Relaxed structures: C2/c Nb2O5(111) on R-3m BaNiF6(10-10)

1 cell of Nb2O5(111) on 1 of BaNiF6(10-10), with [1-10] along [0001]; the film is strained by +2.8% and −3.2% in the plane and −0.4% along its normal. The learned potential PET-MAD placed the film on the substrate, for up to three pairs of terminations. DFT then relaxed up to 6 Å on each side of the interface, with the rest of the substrate held and the rest of the film rigid, and the same atoms of each slab alone.

The strained slab of C2/c Nb2O5(111) alone (24 Nb and 60 O atoms), relaxed in r2SCAN+rVV10:
84
Lattice="6.913 0 0 0 7.2476 0 0 0 33.6" pbc="T T F"
O 3.688 4.386 7.161
O 6.758 4.95 7.322
O 3.402 0.481 7.669
O 5.51 2.218 7.758
O 1.636 2.544 7.968
Nb 3.649 2.603 7.998
Nb 3.544 5.973 8.217
O 0.277 0.133 8.558
Nb 0.141 1.915 8.882
Nb 0.083 5.428 8.946
O 2.052 5.49 9.16
O 5.017 6.036 9.355
O 3.814 3.107 9.679
O 6.469 3.722 9.868
O 5.594 1.315 10.483
O 1.312 1.876 10.621
O 0.148 6.312 11.129
Nb 5.192 3.19 11.43
O 3.15 6.946 11.353
Nb 5.1 6.945 11.408
O 4.848 4.933 11.745
O 1.936 4.314 11.903
Nb 1.768 2.346 12.304
O 3.687 2.347 12.299
Nb 1.688 6.078 12.252
O 6.655 3.007 12.645
O 5.497 0.18 13.077
O 1.194 0.704 13.21
O 0.309 5.533 13.805
O 2.922 6.059 13.938
O 1.759 3.23 14.372
Nb 6.716 0.163 14.746
O 4.745 3.856 14.669
Nb 6.676 3.878 14.679
O 6.469 1.904 15.121
O 3.534 1.259 15.19
Nb 3.28 2.998 15.563
Nb 3.325 6.53 15.628
O 5.259 6.554 15.644
O 1.33 7.181 15.936
O 0.172 4.354 16.368
O 2.782 4.878 16.501
O 1.897 2.46 17.096
O 4.51 2.986 17.23
O 3.347 0.157 17.663
Nb 1.35 0.804 17.97
O 6.333 0.782 17.96
Nb 1.391 4.337 18.037
O 1.144 6.077 18.412
O 5.122 5.433 18.481
Nb 4.913 3.457 18.92
O 6.847 3.48 18.935
Nb 4.868 7.172 18.854
O 2.917 4.108 19.228
O 1.759 1.28 19.66
O 4.369 1.804 19.792
O 3.485 6.634 20.387
O 6.097 7.16 20.521
O 4.934 4.331 20.954
Nb 2.983 1.255 21.341
O 0.996 4.979 21.308
Nb 2.916 4.983 21.299
O 2.747 3.017 21.701
O 6.736 2.412 21.866
O 1.521 0.406 22.246
Nb 6.48 0.401 22.184
Nb 6.397 4.157 22.168
O 4.528 1.029 22.478
O 3.365 5.46 22.98
O 6 6.027 23.117
O 5.109 3.615 23.74
O 0.858 4.249 23.929
O 6.576 1.308 24.265
O 2.624 1.84 24.473
Nb 4.599 1.903 24.659
Nb 4.532 5.415 24.723
O 4.399 7.197 25.04
Nb 1.13 1.36 25.402
Nb 1.024 4.743 25.606
O 3.03 4.821 25.657
O 6.076 5.13 25.86
O 1.259 6.859 25.98
O 4.836 2.387 26.283
O 0.99 2.958 26.449
